Relaxed structures from a DFT study of the reaction SiHCl3(g) → SiCl3* + H* (dissociative adsorption) at two neighbouring top atoms (bare Si and bare Si) on otherwise H-covered Si(111)

They can include metastable forms and reference structures, such as a clean host or a free molecule. Learned potentials proposed many of the starting structures, and made any amorphous part.

A slab (Cl3H17Si73), relaxed in r2SCAN+rVV10 with the first 27 atoms held:
93
Lattice="11.5311 0 0 -5.7655 9.9862 0 0 0 27.5" pbc="T T F"
H 0 0 6
H 3.844 0 6
H 7.687 0 6
H -1.922 3.329 6
H 1.922 3.329 6
H 5.765 3.329 6
H -3.844 6.657 6
H 0 6.657 6
H 3.844 6.657 6
Si 0 0 7.49
Si 3.844 0 7.49
Si 7.687 0 7.49
Si -1.922 3.329 7.49
Si 1.922 3.329 7.49
Si 5.765 3.329 7.49
Si -3.844 6.657 7.49
Si 0 6.657 7.49
Si 3.844 6.657 7.49
Si 0 2.219 8.275
Si 3.844 2.219 8.275
Si 7.687 2.219 8.275
Si -1.922 5.548 8.275
Si 1.922 5.548 8.275
Si 5.766 5.548 8.275
Si -3.844 8.877 8.275
Si 0 8.877 8.275
Si 3.844 8.877 8.275
Si 0 2.22 10.627
Si 3.844 2.219 10.625
Si 7.688 2.218 10.624
Si -1.92 5.547 10.625
Si 1.921 5.548 10.627
Si 5.765 5.546 10.622
Si -3.842 8.878 10.621
Si 0.002 8.877 10.624
Si 3.842 8.877 10.624
Si 1.923 1.11 11.411
Si 5.767 1.109 11.411
Si 9.61 1.11 11.414
Si 0.001 4.438 11.419
Si 3.843 4.438 11.412
Si 7.688 4.437 11.406
Si -1.92 7.768 11.405
Si 1.922 7.766 11.414
Si 5.768 7.766 11.395
Si 5.77 7.764 13.742
Si 1.923 1.108 13.766
Si 5.768 1.108 13.764
Si 9.611 1.109 13.769
Si -0.002 4.44 13.778
Si 3.845 4.439 13.767
Si 7.685 4.437 13.757
Si -1.921 7.77 13.756
Si 1.923 7.766 13.769
Si 5.768 3.328 14.548
Si -3.843 6.658 14.532
Si 3.854 6.66 14.541
Si -1.92 9.985 14.548
Si 5.769 9.977 14.539
Si 1.922 3.328 14.555
Si 9.605 3.329 14.554
Si -0.003 6.662 14.555
Si 1.924 9.985 14.553
Si 1.938 3.321 16.925
Si 5.773 3.326 16.899
Si 9.609 3.327 16.915
Si -3.844 6.657 16.879
Si 0.003 6.658 16.915
Si 3.864 6.662 16.898
Si -1.915 9.981 16.899
Si 1.926 9.983 16.905
Si 5.772 9.965 16.897
Si 0.007 2.2 17.578
Si 1.943 5.552 17.586
Si 3.863 2.208 17.673
Si 7.689 2.213 17.674
Si 5.778 5.543 17.662
Si -1.93 5.554 17.657
Si -3.833 8.868 17.662
Si 0.006 8.877 17.674
Si 3.846 8.875 17.671
H 3.877 2.201 19.167
H 7.678 2.213 19.168
H -1.985 5.586 19.151
H 5.787 5.551 19.157
H -3.837 8.856 19.157
H 0.001 8.887 19.169
H 3.852 8.872 19.166
H 0.25 4.295 19.37
Si 0.221 4.291 20.838
Cl -1.455 3.335 21.474
Cl 1.868 3.317 21.513
Cl 0.223 6.206 21.515
